Relaxed structures: Im-3m W(110) on R-3m B6P(10-11)

11 cells of W(110) on 3 of B6P(10-11), with [1-13] along [1-10-1]; the film is strained by +0.5% and −1.3% in the plane and +0.4% along its normal. The learned potential PET-MAD placed the film on the substrate, for up to three pairs of terminations. DFT then relaxed up to 6 Å on each side of the interface, with the rest of the substrate held and the rest of the film rigid, and the same atoms of each slab alone.

The interface (B144P24W66), relaxed in r2SCAN+rVV10:
234
Lattice="5.2341 0 0 0.2464 14.7149 0 0 0 44.8" pbc="T T F"
P 1.048 4.36 6.912
P 2.875 9.265 6.912
P 4.702 14.17 6.912
B 3.554 2.469 7.702
B 0.147 7.374 7.702
B 1.974 12.279 7.702
B 2.199 1.526 7.758
B 4.026 6.431 7.758
B 0.619 11.336 7.758
B 3.708 0.77 8.11
B 2.019 3.204 8.111
B 0.3 5.675 8.11
B 3.846 8.109 8.111
B 2.127 10.58 8.11
B 0.438 13.014 8.111
B 4.657 2.037 8.983
B 3.535 3.653 8.984
B 1.25 6.941 8.983
B 5.362 8.558 8.984
B 3.077 11.846 8.983
B 1.955 13.463 8.984
B 2.183 0.376 9.056
B 1.116 1.918 9.055
B 4.01 5.281 9.056
B 2.943 6.823 9.055
B 0.602 10.186 9.056
B 4.769 11.728 9.055
B 3.676 0.843 9.889
B 2.073 3.152 9.89
B 0.269 5.748 9.889
B 3.9 8.057 9.89
B 2.096 10.653 9.889
B 0.493 12.962 9.89
B 3.642 2.53 10.353
B 0.235 7.434 10.353
B 2.062 12.339 10.353
B 2.183 1.517 10.537
B 4.01 6.422 10.537
B 0.603 11.327 10.537
P 1.09 4.393 10.943
P 2.917 9.298 10.943
P 4.743 14.203 10.943
P 4.639 3.222 11.829
P 1.231 8.127 11.829
P 3.058 13.032 11.829
B 1.724 1.198 12.201
B 3.551 6.103 12.201
B 5.378 11.008 12.201
B 0.253 0.176 12.409
B 2.08 5.081 12.409
B 3.907 9.986 12.409
B 0.229 1.857 12.877
B 3.647 4.471 12.877
B 2.055 6.762 12.877
B 0.24 9.376 12.877
B 3.882 11.667 12.877
B 2.066 14.281 12.877
B 2.794 0.799 13.689
B 1.724 2.339 13.689
B 4.621 5.704 13.689
B 3.551 7.244 13.689
B 1.214 10.609 13.689
B 5.378 12.149 13.689
B 4.513 0.641 13.81
B 2.176 4.006 13.81
B 1.106 5.546 13.81
B 4.003 8.911 13.81
B 2.933 10.451 13.81
B 0.595 13.816 13.81
B 0.253 1.874 14.622
B 3.671 4.488 14.622
B 2.08 6.779 14.622
B 0.264 9.393 14.622
B 3.907 11.684 14.622
B 2.091 14.298 14.622
B 1.82 1.264 15.09
B 3.647 6.169 15.09
B 0.24 11.074 15.09
B 0.349 0.242 15.298
B 2.176 5.147 15.298
B 4.003 10.052 15.298
P 4.496 3.123 15.669
P 1.088 8.028 15.669
P 2.915 12.933 15.669
P 2.812 1.953 16.567
P 4.639 6.858 16.567
P 1.231 11.763 16.567
B 1.724 4.834 16.939
B 3.551 9.739 16.939
B 5.378 14.644 16.939
B 0.253 3.812 17.147
B 2.08 8.717 17.147
B 3.907 13.622 17.147
B 3.636 0.588 17.615
B 1.82 3.202 17.615
B 0.229 5.493 17.615
B 3.647 8.107 17.615
B 2.055 10.398 17.615
B 0.24 13.012 17.615
B 5.131 1.07 18.427
B 2.794 4.435 18.427
B 1.724 5.975 18.427
B 4.621 9.34 18.427
B 3.551 10.88 18.427
B 1.214 14.245 18.427
B 0.349 2.737 18.548
B 4.513 4.277 18.548
B 2.176 7.642 18.548
B 1.106 9.182 18.548
B 4.003 12.547 18.548
B 2.933 14.087 18.548
B 3.66 0.605 19.36
B 1.845 3.219 19.36
B 0.253 5.51 19.36
B 3.671 8.124 19.36
B 2.08 10.415 19.36
B 0.264 13.029 19.36
B 1.82 4.9 19.828
B 3.647 9.805 19.828
B 5.474 14.71 19.828
B 0.349 3.878 20.036
B 2.176 8.783 20.036
B 4.003 13.688 20.036
P 2.654 1.841 20.407
P 4.502 6.764 20.381
P 1.104 11.668 20.413
P 0.975 0.671 21.337
P 2.824 5.588 21.271
P 4.655 10.498 21.316
B 5.109 3.55 21.676
B 1.747 8.469 21.674
B 3.568 13.381 21.712
B 0.26 7.456 21.841
B 3.627 2.524 21.886
B 2.099 12.336 21.907
B 3.608 4.212 22.311
B 1.829 6.833 22.282
B 0.265 9.12 22.343
B 5.195 1.937 22.371
B 3.68 11.756 22.378
B 2.069 14.017 22.389
B 5.104 4.697 23.149
B 0.913 3.2 23.189
B 0.334 6.347 23.197
B 4.523 7.892 23.247
B 2.813 8.051 23.16
B 1.782 9.559 23.205
B 4.633 13.008 23.198
B 3.708 1.471 23.311
B 2.623 3.018 23.252
B 2.214 11.234 23.311
B 1.106 12.794 23.275
B 3.562 14.504 23.26
B 3.608 4.25 24.022
B 1.835 6.817 23.972
B 5.195 2.007 24.118
B 0.31 9.081 24.078
B 3.735 11.788 24.123
B 2.065 13.988 24.142
B 5.142 3.712 24.642
B 1.853 8.427 24.646
B 3.626 2.627 24.745
B 0.337 7.386 24.664
B 3.657 13.442 24.736
B 2.13 12.309 24.756
P 2.712 5.561 25.015
P 0.916 0.681 25.102
P 4.725 10.446 25.087
W 0.366 5.502 26.669
W 1.319 10.947 26.746
W 4.48 0.095 26.797
W 5.043 2.839 26.774
W 0.821 8.204 26.792
W 4.198 12.232 26.836
W 1.875 13.541 26.805
W 2.215 1.535 26.9
W 2.668 4.113 26.919
W 3.251 6.904 26.898
W 3.618 9.514 26.946
W 1.263 3.505 29.039
W 4.149 4.841 29.012
W 1.749 6.189 29.007
W 0.428 12.869 29.009
W 0.716 0.824 29.07
W 3.644 2.152 29.097
W 4.63 7.518 29.056
W 2.233 8.865 29.098
W 5.145 10.199 29.061
W 2.791 11.538 29.055
W 3.295 14.213 29.065
W 4.521 0.145 31.304
W 2.16 1.504 31.302
W 5.036 2.84 31.301
W 2.679 4.18 31.287
W 0.325 5.508 31.286
W 3.2 6.843 31.289
W 0.84 8.182 31.298
W 3.713 9.525 31.301
W 1.351 10.877 31.302
W 4.233 12.2 31.291
W 1.886 13.537 31.297
W 0.719 0.83 33.539
W 3.596 2.167 33.539
W 1.239 3.505 33.539
W 4.117 4.843 33.539
W 1.76 6.18 33.539
W 4.637 7.518 33.539
W 2.281 8.856 33.539
W 5.158 10.194 33.539
W 2.801 11.531 33.539
W 0.444 12.869 33.539
W 3.322 14.207 33.539
W 4.518 0.161 35.773
W 2.161 1.499 35.773
W 5.039 2.837 35.773
W 2.682 4.174 35.773
W 0.325 5.512 35.773
W 3.203 6.85 35.773
W 0.846 8.187 35.773
W 3.723 9.525 35.773
W 1.367 10.863 35.773
W 4.244 12.201 35.773
W 1.887 13.538 35.773
W 0.728 0.829 37.934
W 3.605 2.167 37.934
W 1.248 3.505 37.934
W 4.126 4.842 37.934
W 1.769 6.18 37.934
W 4.646 7.518 37.934
W 2.289 8.856 37.934
W 5.167 10.193 37.934
W 2.81 11.531 37.934
W 0.453 12.869 37.934
W 3.331 14.206 37.934

The strained slab of Im-3m W(110) alone (W66), relaxed in r2SCAN+rVV10:
66
Lattice="5.2341 0 0 0.2464 14.7149 0 0 0 25.6" pbc="T T F"
W 4.553 0.148 7.257
W 2.196 1.486 7.256
W 5.074 2.823 7.256
W 2.717 4.161 7.256
W 0.36 5.499 7.256
W 3.238 6.837 7.256
W 0.881 8.174 7.256
W 3.758 9.512 7.256
W 1.402 10.849 7.256
W 4.279 12.187 7.256
W 1.922 13.525 7.257
W 0.756 0.816 9.427
W 3.634 2.153 9.427
W 1.277 3.491 9.427
W 4.154 4.829 9.427
W 1.798 6.167 9.427
W 4.675 7.504 9.427
W 2.318 8.842 9.427
W 5.196 10.18 9.427
W 2.839 11.517 9.427
W 0.482 12.855 9.427
W 3.36 14.193 9.427
W 4.551 0.147 11.681
W 2.194 1.485 11.681
W 5.072 2.822 11.681
W 2.715 4.16 11.681
W 0.358 5.498 11.681
W 3.236 6.835 11.681
W 0.879 8.173 11.681
W 3.756 9.511 11.681
W 1.399 10.848 11.681
W 4.277 12.186 11.681
W 1.92 13.524 11.681
W 0.755 0.816 13.923
W 3.632 2.154 13.923
W 1.276 3.491 13.923
W 4.153 4.829 13.923
W 1.796 6.167 13.923
W 4.674 7.504 13.923
W 2.317 8.842 13.923
W 5.194 10.18 13.923
W 2.837 11.518 13.923
W 0.481 12.855 13.923
W 3.358 14.193 13.923
W 4.554 0.147 16.157
W 2.198 1.485 16.157
W 5.075 2.823 16.157
W 2.718 4.161 16.157
W 0.361 5.498 16.157
W 3.239 6.836 16.157
W 0.882 8.174 16.157
W 3.76 9.511 16.157
W 1.403 10.849 16.157
W 4.28 12.187 16.157
W 1.923 13.525 16.157
W 0.764 0.816 18.317
W 3.641 2.153 18.317
W 1.285 3.491 18.317
W 4.162 4.829 18.317
W 1.805 6.166 18.317
W 4.683 7.504 18.317
W 2.326 8.842 18.317
W 5.203 10.18 18.317
W 2.846 11.517 18.317
W 0.49 12.855 18.317
W 3.367 14.193 18.317
